Relaxed structures from a DFT study of these cases:
- a 2-atom Ru cluster on Co(0001)
- a single Ru adatom on Co(0001)
- a 3-atom Ru cluster on Co(0001)
- a 4-atom Ru cluster on Co(0001)
- a 5-atom Ru cluster on Co(0001)
- a 6-atom Ru cluster on Co(0001)

They can include metastable forms and reference structures, such as a clean host or a free molecule. Learned potentials proposed many of the starting structures, and made any amorphous part.

A slab (Co64Ru5, net moment 113.8 μB), relaxed in RPBE with the first 32 atoms held:
69
Lattice="10.0624 0 0 5.0312 8.7143 0 0 0 25.014" pbc="T T F"
Co 0 0 2.042
Co 2.516 0 2.042
Co 5.031 0 2.042
Co 7.547 0 2.042
Co 1.258 2.179 2.042
Co 3.773 2.179 2.042
Co 6.289 2.179 2.042
Co 8.804 2.179 2.042
Co 2.516 4.357 2.042
Co 5.031 4.357 2.042
Co 7.547 4.357 2.042
Co 10.062 4.357 2.042
Co 3.773 6.536 2.042
Co 6.289 6.536 2.042
Co 8.804 6.536 2.042
Co 11.32 6.536 2.042
Co 2.516 1.452 4.087
Co 5.031 1.452 4.087
Co 7.547 1.452 4.087
Co 10.062 1.452 4.087
Co 3.773 3.631 4.087
Co 6.289 3.631 4.087
Co 8.804 3.631 4.087
Co 11.32 3.631 4.087
Co 5.031 5.81 4.087
Co 7.547 5.81 4.087
Co 10.062 5.81 4.087
Co 12.578 5.81 4.087
Co 6.289 7.988 4.087
Co 8.804 7.988 4.087
Co 11.32 7.988 4.087
Co 13.836 7.988 4.087
Co 2.513 4.337 6.103
Co 5.047 4.33 6.105
Co 11.289 6.559 6.114
Co 13.839 6.57 6.113
Co 2.521 0.004 6.176
Co 5.024 0.006 6.168
Co 1.255 2.15 6.159
Co 3.767 2.174 6.172
Co 6.298 2.175 6.175
Co 8.81 2.192 6.183
Co 7.55 4.369 6.202
Co 10.054 4.369 6.169
Co 6.314 6.55 6.17
Co 8.789 6.545 6.184
Co 12.595 8.706 6.196
Co 15.084 8.702 6.209
Co 5.015 5.746 8.024
Co 12.565 5.784 7.979
Co 5.035 1.455 8.138
Co 7.564 1.453 8.146
Co 11.324 3.566 8.12
Co 10.047 1.44 8.159
Co 2.53 1.467 8.215
Co 3.78 3.633 8.162
Co 6.311 3.624 8.164
Co 8.815 3.651 8.226
Co 10.05 5.838 8.18
Co 6.298 8.04 8.209
Co 8.798 7.996 8.157
Co 11.321 8.031 8.163
Co 7.55 5.799 8.271
Co 13.844 7.949 8.312
Ru 3.654 5.404 10.077
Ru 5.904 6.544 10.066
Ru 11.619 6.541 10.137
Ru 2.461 3.307 10.247
Ru 10.446 4.466 10.227

A slab (Co64Ru5, net moment 110.5 μB), relaxed in RPBE with the first 32 atoms held:
69
Lattice="10.0624 0 0 5.0312 8.7143 0 0 0 25.014" pbc="T T F"
Co 0 0 2.042
Co 2.516 0 2.042
Co 5.031 0 2.042
Co 7.547 0 2.042
Co 1.258 2.179 2.042
Co 3.773 2.179 2.042
Co 6.289 2.179 2.042
Co 8.804 2.179 2.042
Co 2.516 4.357 2.042
Co 5.031 4.357 2.042
Co 7.547 4.357 2.042
Co 10.062 4.357 2.042
Co 3.773 6.536 2.042
Co 6.289 6.536 2.042
Co 8.804 6.536 2.042
Co 11.32 6.536 2.042
Co 2.516 1.452 4.087
Co 5.031 1.452 4.087
Co 7.547 1.452 4.087
Co 10.062 1.452 4.087
Co 3.773 3.631 4.087
Co 6.289 3.631 4.087
Co 8.804 3.631 4.087
Co 11.32 3.631 4.087
Co 5.031 5.81 4.087
Co 7.547 5.81 4.087
Co 10.062 5.81 4.087
Co 12.578 5.81 4.087
Co 6.289 7.988 4.087
Co 8.804 7.988 4.087
Co 11.32 7.988 4.087
Co 13.836 7.988 4.087
Co 5.031 -0.001 6.128
Co 7.567 0.012 6.135
Co 3.745 2.196 6.144
Co 6.309 2.191 6.135
Co 11.321 6.502 6.143
Co 0.005 0.008 6.171
Co 2.523 0.005 6.177
Co 8.816 2.185 6.172
Co 11.321 2.183 6.178
Co 2.519 4.358 6.195
Co 5.027 4.351 6.174
Co 7.556 4.358 6.172
Co 10.067 4.355 6.179
Co 6.287 6.535 6.167
Co 8.813 6.539 6.178
Co 13.828 6.537 6.172
Co 4.986 1.491 8.046
Co 11.332 7.926 8.046
Co 5.025 5.811 8.14
Co 7.545 5.811 8.145
Co 6.292 7.986 8.145
Co 2.49 1.444 8.204
Co 10.063 1.445 8.152
Co 7.561 1.461 8.159
Co 3.773 3.631 8.176
Co 8.799 3.635 8.153
Co 11.313 3.626 8.152
Co 6.295 3.673 8.18
Co 10.041 5.792 8.203
Co 12.58 5.806 8.173
Co 8.807 7.99 8.22
Co 13.874 7.976 8.178
Ru 6.151 2.037 10.149
Ru 12.387 8.662 10.147
Ru 4.07 0.841 10.2
Ru 10.307 7.463 10.201
Ru 5.742 0.409 12.067

A slab (Co64Ru5, net moment 115.2 μB), relaxed in RPBE with the first 32 atoms held:
69
Lattice="10.0624 0 0 5.0312 8.7143 0 0 0 25.014" pbc="T T F"
Co 0 0 2.042
Co 2.516 0 2.042
Co 5.031 0 2.042
Co 7.547 0 2.042
Co 1.258 2.179 2.042
Co 3.773 2.179 2.042
Co 6.289 2.179 2.042
Co 8.804 2.179 2.042
Co 2.516 4.357 2.042
Co 5.031 4.357 2.042
Co 7.547 4.357 2.042
Co 10.062 4.357 2.042
Co 3.773 6.536 2.042
Co 6.289 6.536 2.042
Co 8.804 6.536 2.042
Co 11.32 6.536 2.042
Co 2.516 1.452 4.087
Co 5.031 1.452 4.087
Co 7.547 1.452 4.087
Co 10.062 1.452 4.087
Co 3.773 3.631 4.087
Co 6.289 3.631 4.087
Co 8.804 3.631 4.087
Co 11.32 3.631 4.087
Co 5.031 5.81 4.087
Co 7.547 5.81 4.087
Co 10.062 5.81 4.087
Co 12.578 5.81 4.087
Co 6.289 7.988 4.087
Co 8.804 7.988 4.087
Co 11.32 7.988 4.087
Co 13.836 7.988 4.087
Co 1.259 2.142 6.143
Co 8.802 2.144 6.123
Co 3.773 2.185 6.146
Co 2.528 4.372 6.125
Co 7.504 4.387 6.141
Co 10.063 4.385 6.141
Co 6.3 2.196 6.162
Co 5.039 4.37 6.159
Co 3.776 6.539 6.161
Co 8.803 6.521 6.197
Co 11.319 6.523 6.192
Co 6.276 6.55 6.168
Co 5.036 8.708 6.186
Co 7.551 8.701 6.166
Co 10.06 8.705 6.156
Co 12.576 8.709 6.177
Co 8.711 3.586 7.988
Co 5.072 1.433 8.135
Co 11.389 3.58 8.053
Co 13.828 7.967 8.149
Co 2.615 1.419 8.195
Co 7.508 1.443 8.174
Co 3.8 3.684 8.158
Co 5.044 5.827 8.158
Co 12.609 5.837 8.184
Co 7.516 5.877 8.203
Co 6.303 8.001 8.171
Co 8.814 8.002 8.158
Co 11.328 7.997 8.152
Co 6.236 3.583 8.261
Ru 10.035 1.455 8.382
Ru 10.058 5.79 8.41
Co 3.973 2.381 10.036
Ru 9.943 3.698 10.052
Ru 7.682 4.467 10.079
Co 1.632 1.949 10.243
Ru 12.378 4.358 10.172

A slab (Co64Ru5, net moment 122.1 μB), relaxed in r2SCAN+rVV10 with the first 32 atoms held:
69
Lattice="9.8556 0 0 4.9278 8.5352 0 0 0 24.5" pbc="T T F"
Co 0 0 2
Co 2.464 0 2
Co 4.928 0 2
Co 7.392 0 2
Co 1.232 2.134 2
Co 3.695 2.134 2
Co 6.16 2.134 2
Co 8.623 2.134 2
Co 2.464 4.268 2
Co 4.928 4.268 2
Co 7.392 4.268 2
Co 9.855 4.268 2
Co 3.695 6.402 2
Co 6.16 6.402 2
Co 8.623 6.402 2
Co 11.087 6.402 2
Co 2.464 1.422 4.003
Co 4.928 1.422 4.003
Co 7.392 1.422 4.003
Co 9.855 1.422 4.003
Co 3.695 3.556 4.003
Co 6.16 3.556 4.003
Co 8.623 3.556 4.003
Co 11.087 3.556 4.003
Co 4.928 5.691 4.003
Co 7.392 5.691 4.003
Co 9.855 5.691 4.003
Co 12.32 5.691 4.003
Co 6.16 7.824 4.003
Co 8.623 7.824 4.003
Co 11.087 7.824 4.003
Co 13.552 7.824 4.003
Co 2.471 4.24 6.001
Co 4.946 4.239 6.012
Co 11.07 6.42 6.008
Co 13.554 6.437 6.037
Co 2.474 0.007 6.07
Co 4.931 0.009 6.072
Co 1.234 2.089 6.06
Co 3.694 2.128 6.092
Co 6.178 2.127 6.081
Co 8.635 2.148 6.08
Co 7.396 4.28 6.096
Co 9.848 4.277 6.066
Co 6.184 6.412 6.064
Co 8.609 6.418 6.069
Co 12.339 8.527 6.098
Co 14.761 8.523 6.104
Co 4.934 5.62 7.91
Co 12.288 5.632 7.856
Co 4.94 1.425 8.017
Co 7.419 1.409 8.009
Co 9.843 1.409 8.029
Co 6.191 3.549 8.027
Co 11.073 3.494 7.963
Co 3.73 3.573 8.043
Co 9.838 5.724 8.015
Co 8.616 7.832 8.019
Co 6.181 7.886 8.032
Co 11.095 7.855 8.015
Co 2.494 1.438 8.121
Co 8.618 3.571 8.097
Co 7.414 5.684 8.116
Co 13.566 7.764 8.228
Ru 5.855 6.476 9.903
Ru 2.441 3.178 10.046
Ru 10.167 4.379 10.018
Ru 3.553 5.389 9.964
Ru 11.356 6.458 10

A slab (Co64Ru5, net moment 118 μB), relaxed in r2SCAN+rVV10 with the first 32 atoms held:
69
Lattice="9.8556 0 0 4.9278 8.5352 0 0 0 24.5" pbc="T T F"
Co 0 0 2
Co 2.464 0 2
Co 4.928 0 2
Co 7.392 0 2
Co 1.232 2.134 2
Co 3.695 2.134 2
Co 6.16 2.134 2
Co 8.623 2.134 2
Co 2.464 4.268 2
Co 4.928 4.268 2
Co 7.392 4.268 2
Co 9.855 4.268 2
Co 3.695 6.402 2
Co 6.16 6.402 2
Co 8.623 6.402 2
Co 11.087 6.402 2
Co 2.464 1.422 4.003
Co 4.928 1.422 4.003
Co 7.392 1.422 4.003
Co 9.855 1.422 4.003
Co 3.695 3.556 4.003
Co 6.16 3.556 4.003
Co 8.623 3.556 4.003
Co 11.087 3.556 4.003
Co 4.928 5.691 4.003
Co 7.392 5.691 4.003
Co 9.855 5.691 4.003
Co 12.32 5.691 4.003
Co 6.16 7.824 4.003
Co 8.623 7.824 4.003
Co 11.087 7.824 4.003
Co 13.552 7.824 4.003
Co 7.407 0.002 6.042
Co 6.169 2.149 6.031
Co 9.84 8.52 6.01
Co 2.461 0.005 6.08
Co 9.855 0.004 6.071
Co 3.666 2.15 6.055
Co 8.634 2.143 6.061
Co 11.082 2.141 6.074
Co 2.47 4.267 6.112
Co 4.917 4.258 6.071
Co 7.397 4.271 6.063
Co 9.86 4.265 6.082
Co 6.151 6.397 6.066
Co 8.631 6.399 6.087
Co 11.089 6.365 6.054
Co 13.541 6.401 6.074
Co 4.916 1.42 7.89
Co 11.095 7.791 7.912
Co 7.405 1.434 8.012
Co 9.844 1.415 8.011
Co 6.174 3.597 8.028
Co 8.611 3.558 8.01
Co 11.074 3.551 8.024
Co 4.921 5.677 7.997
Co 7.393 5.698 8.009
Co 6.157 7.82 8.009
Co 13.586 7.817 8.046
Co 2.422 1.416 8.069
Co 3.708 3.542 8.076
Co 9.835 5.676 8.089
Co 12.323 5.69 8.053
Co 8.605 7.822 8.077
Ru 3.889 0.878 10.028
Ru 5.988 2.082 9.989
Ru 10.04 7.303 10.043
Ru 12.129 8.517 10.006
Ru 5.558 0.442 11.888

A slab (Co64Ru6, net moment 112.9 μB), relaxed in RPBE with the first 32 atoms held:
70
Lattice="10.0624 0 0 5.0312 8.7143 0 0 0 25.014" pbc="T T F"
Co 0 0 2.042
Co 2.516 0 2.042
Co 5.031 0 2.042
Co 7.547 0 2.042
Co 1.258 2.179 2.042
Co 3.773 2.179 2.042
Co 6.289 2.179 2.042
Co 8.804 2.179 2.042
Co 2.516 4.357 2.042
Co 5.031 4.357 2.042
Co 7.547 4.357 2.042
Co 10.062 4.357 2.042
Co 3.773 6.536 2.042
Co 6.289 6.536 2.042
Co 8.804 6.536 2.042
Co 11.32 6.536 2.042
Co 2.516 1.452 4.087
Co 5.031 1.452 4.087
Co 7.547 1.452 4.087
Co 10.062 1.452 4.087
Co 3.773 3.631 4.087
Co 6.289 3.631 4.087
Co 8.804 3.631 4.087
Co 11.32 3.631 4.087
Co 5.031 5.81 4.087
Co 7.547 5.81 4.087
Co 10.062 5.81 4.087
Co 12.578 5.81 4.087
Co 6.289 7.988 4.087
Co 8.804 7.988 4.087
Co 11.32 7.988 4.087
Co 13.836 7.988 4.087
Co 10.048 0.004 6.145
Co 3.789 2.184 6.109
Co 11.297 2.193 6.121
Co 12.568 4.369 6.145
Co 7.55 8.7 6.11
Co 5.025 0.005 6.169
Co 7.546 0.003 6.174
Co 6.286 2.187 6.189
Co 8.79 2.185 6.167
Co 5.054 4.374 6.165
Co 7.546 4.359 6.178
Co 10.05 4.368 6.167
Co 3.785 6.53 6.188
Co 6.287 6.509 6.165
Co 8.796 6.536 6.189
Co 11.318 6.536 6.174
Co 2.541 1.439 8.007
Co 3.809 3.647 8.072
Co 8.803 3.633 8.14
Co 6.293 7.951 8.072
Co 11.329 7.984 8.142
Co 7.553 1.448 8.15
Co 5.047 1.46 8.22
Co 10.045 1.45 8.174
Co 6.307 3.623 8.226
Co 11.314 3.648 8.175
Co 5.034 5.809 8.227
Co 7.563 5.799 8.226
Co 10.07 5.807 8.15
Co 12.582 5.838 8.209
Co 8.807 7.972 8.22
Co 13.813 7.972 8.21
Ru 1.459 2.063 10.103
Ru 3.478 0.898 10.163
Ru 4.731 3.024 10.233
Ru 2.666 4.23 10.19
Ru 7.294 7.464 10.233
Ru 5.217 8.65 10.19

A slab (Co64Ru6, net moment 111.9 μB), relaxed in RPBE with the first 32 atoms held:
70
Lattice="10.0624 0 0 5.0312 8.7143 0 0 0 25.014" pbc="T T F"
Co 0 0 2.042
Co 2.516 0 2.042
Co 5.031 0 2.042
Co 7.547 0 2.042
Co 1.258 2.179 2.042
Co 3.773 2.179 2.042
Co 6.289 2.179 2.042
Co 8.804 2.179 2.042
Co 2.516 4.357 2.042
Co 5.031 4.357 2.042
Co 7.547 4.357 2.042
Co 10.062 4.357 2.042
Co 3.773 6.536 2.042
Co 6.289 6.536 2.042
Co 8.804 6.536 2.042
Co 11.32 6.536 2.042
Co 2.516 1.452 4.087
Co 5.031 1.452 4.087
Co 7.547 1.452 4.087
Co 10.062 1.452 4.087
Co 3.773 3.631 4.087
Co 6.289 3.631 4.087
Co 8.804 3.631 4.087
Co 11.32 3.631 4.087
Co 5.031 5.81 4.087
Co 7.547 5.81 4.087
Co 10.062 5.81 4.087
Co 12.578 5.81 4.087
Co 6.289 7.988 4.087
Co 8.804 7.988 4.087
Co 11.32 7.988 4.087
Co 13.836 7.988 4.087
Co 3.782 2.176 6.104
Co 11.287 2.2 6.136
Co 5.054 4.372 6.142
Co 12.545 4.379 6.136
Co 7.547 8.691 6.142
Co 12.586 8.713 6.122
Co 0.014 0.004 6.181
Co 5.04 0.009 6.183
Co 6.287 2.17 6.183
Co 8.799 2.188 6.189
Co 7.563 4.361 6.169
Co 10.058 4.362 6.197
Co 3.778 6.525 6.181
Co 6.3 6.532 6.178
Co 8.811 6.523 6.169
Co 11.312 6.539 6.19
Co 2.444 1.462 8.025
Co 3.731 3.689 8.025
Co 13.862 7.975 8.143
Co 7.577 1.4 8.166
Co 10.052 1.45 8.181
Co 4.948 1.502 8.207
Co 8.803 3.623 8.181
Co 11.306 3.64 8.233
Co 6.333 3.652 8.16
Co 5.048 5.832 8.22
Co 7.543 5.814 8.154
Co 10.07 5.818 8.181
Co 12.577 5.823 8.182
Co 8.811 7.942 8.159
Co 6.279 7.965 8.221
Co 11.382 7.99 8.166
Ru 2.908 2.68 10.068
Ru 2.725 0.258 10.151
Ru 6.409 2.135 10.18
Ru 4.914 4.05 10.154
Ru 10.161 8.633 10.18
Ru 4.519 1.749 11.749

A slab (Co64Ru6, net moment 124.1 μB), relaxed in r2SCAN+rVV10 with the first 32 atoms held:
70
Lattice="9.8556 0 0 4.9278 8.5352 0 0 0 24.5" pbc="T T F"
Co 0 0 2
Co 2.464 0 2
Co 4.928 0 2
Co 7.392 0 2
Co 1.232 2.134 2
Co 3.695 2.134 2
Co 6.16 2.134 2
Co 8.623 2.134 2
Co 2.464 4.268 2
Co 4.928 4.268 2
Co 7.392 4.268 2
Co 9.855 4.268 2
Co 3.695 6.402 2
Co 6.16 6.402 2
Co 8.623 6.402 2
Co 11.087 6.402 2
Co 2.464 1.422 4.003
Co 4.928 1.422 4.003
Co 7.392 1.422 4.003
Co 9.855 1.422 4.003
Co 3.695 3.556 4.003
Co 6.16 3.556 4.003
Co 8.623 3.556 4.003
Co 11.087 3.556 4.003
Co 4.928 5.691 4.003
Co 7.392 5.691 4.003
Co 9.855 5.691 4.003
Co 12.32 5.691 4.003
Co 6.16 7.824 4.003
Co 8.623 7.824 4.003
Co 11.087 7.824 4.003
Co 13.552 7.824 4.003
Co 9.848 0.011 6.037
Co 3.72 2.136 6.003
Co 11.068 2.145 6.025
Co 12.306 4.269 6.037
Co 7.402 8.514 6.004
Co 4.917 0.007 6.088
Co 6.151 2.143 6.095
Co 8.609 2.135 6.069
Co 4.951 4.295 6.088
Co 7.401 4.262 6.05
Co 9.847 4.28 6.069
Co 3.726 6.384 6.071
Co 6.148 6.368 6.089
Co 8.611 6.404 6.095
Co 11.088 6.406 6.051
Co 12.316 8.533 6.051
Co 2.492 1.407 7.864
Co 3.71 3.568 7.933
Co 6.157 7.807 7.933
Co 7.404 1.414 8.016
Co 9.845 1.419 8.045
Co 8.635 3.55 8.005
Co 11.085 3.568 8.044
Co 9.869 5.684 8.016
Co 12.32 5.731 8.014
Co 11.091 7.822 8.007
Co 13.516 7.803 8.014
Co 4.959 1.408 8.12
Co 6.201 3.569 8.079
Co 7.401 5.648 8.08
Co 8.651 7.805 8.12
Co 4.909 5.701 8.385
Ru 3.387 0.889 10.037
Ru 1.457 2.004 10.005
Ru 4.813 3.043 10.034
Ru 2.646 4.301 9.981
Ru 7.163 7.113 10.035
Ru 4.99 8.362 9.982

A slab (Co64Ru6, net moment 118.8 μB), relaxed in r2SCAN+rVV10 with the first 32 atoms held:
70
Lattice="9.8556 0 0 4.9278 8.5352 0 0 0 24.5" pbc="T T F"
Co 0 0 2
Co 2.464 0 2
Co 4.928 0 2
Co 7.392 0 2
Co 1.232 2.134 2
Co 3.695 2.134 2
Co 6.16 2.134 2
Co 8.623 2.134 2
Co 2.464 4.268 2
Co 4.928 4.268 2
Co 7.392 4.268 2
Co 9.855 4.268 2
Co 3.695 6.402 2
Co 6.16 6.402 2
Co 8.623 6.402 2
Co 11.087 6.402 2
Co 2.464 1.422 4.003
Co 4.928 1.422 4.003
Co 7.392 1.422 4.003
Co 9.855 1.422 4.003
Co 3.695 3.556 4.003
Co 6.16 3.556 4.003
Co 8.623 3.556 4.003
Co 11.087 3.556 4.003
Co 4.928 5.691 4.003
Co 7.392 5.691 4.003
Co 9.855 5.691 4.003
Co 12.32 5.691 4.003
Co 6.16 7.824 4.003
Co 8.623 7.824 4.003
Co 11.087 7.824 4.003
Co 13.552 7.824 4.003
Co 3.698 2.133 5.994
Co 11.049 2.162 6.04
Co 4.95 4.286 6.038
Co 12.276 4.288 6.041
Co 7.387 8.508 6.038
Co 12.337 8.526 6.004
Co 0.013 0.004 6.086
Co 4.934 0.02 6.09
Co 6.146 2.119 6.09
Co 8.616 2.141 6.089
Co 7.409 4.268 6.054
Co 9.847 4.273 6.113
Co 3.699 6.389 6.086
Co 6.165 6.399 6.08
Co 8.633 6.388 6.054
Co 11.078 6.405 6.089
Co 2.395 1.431 7.869
Co 3.655 3.613 7.869
Co 7.408 1.361 8.006
Co 6.209 3.583 8.003
Co 7.385 5.695 8.004
Co 8.627 7.769 8.003
Co 11.149 7.84 8.005
Co 13.574 7.812 8.002
Co 9.845 1.42 8.063
Co 4.824 1.483 8.098
Co 8.615 3.548 8.054
Co 11.065 3.57 8.132
Co 4.942 5.712 8.094
Co 9.86 5.702 8.054
Co 12.318 5.701 8.063
Co 6.149 7.802 8.094
Ru 2.816 2.643 9.909
Ru 2.697 0.236 9.974
Ru 6.381 2.07 10.016
Ru 4.841 3.952 9.974
Ru 10.026 8.381 10.015
Ru 4.453 1.7 11.542
